Relaxed structures: Ni5Ga3 with In on 1 of 9 Ga sites

The cell and atoms relaxed within their starting symmetry. The learned potential PET-MAD chose the sites of any additives.

The crystal (Ga8InNi15), relaxed in r2SCAN:
{"group": "Cm", "cell": {"a": 10.618, "b": 6.681, "c": 8.409, "beta": 108.7}, "sites": [["Ga", "2a", 0.0008, 0.5, 0.9973], ["Ga", "2a", 0.0919, 0, 0.3124], ["Ga", "2a", 0.1691, 0, 0.6704], ["Ga", "2a", 0.2421, 0, 0.0192], ["Ga", "2a", 0.2589, 0.5, 0.9771], ["Ga", "2a", 0.3309, 0.5, 0.3313], ["Ga", "2a", 0.4048, 0.5, 0.688], ["Ga", "2a", 0.4318, 0, 0.6452], ["In", "2a", 0.0727, 0.5, 0.3538], ["Ni", "2a", 0.0007, 0, 0.998], ["Ni", "2a", 0.1704, 0.5, 0.6743], ["Ni", "2a", 0.3272, 0, 0.3294], ["Ni", "4b", 0.0838, 0.2477, 0.8337], ["Ni", "4b", 0.1667, 0.2698, 0.1614], ["Ni", "4b", 0.2539, 0.2399, 0.5057], ["Ni", "4b", 0.335, 0.2242, 0.8342], ["Ni", "4b", 0.4121, 0.2595, 0.1614], ["Ni", "4b", 0.4979, 0.2872, 0.5054]]}
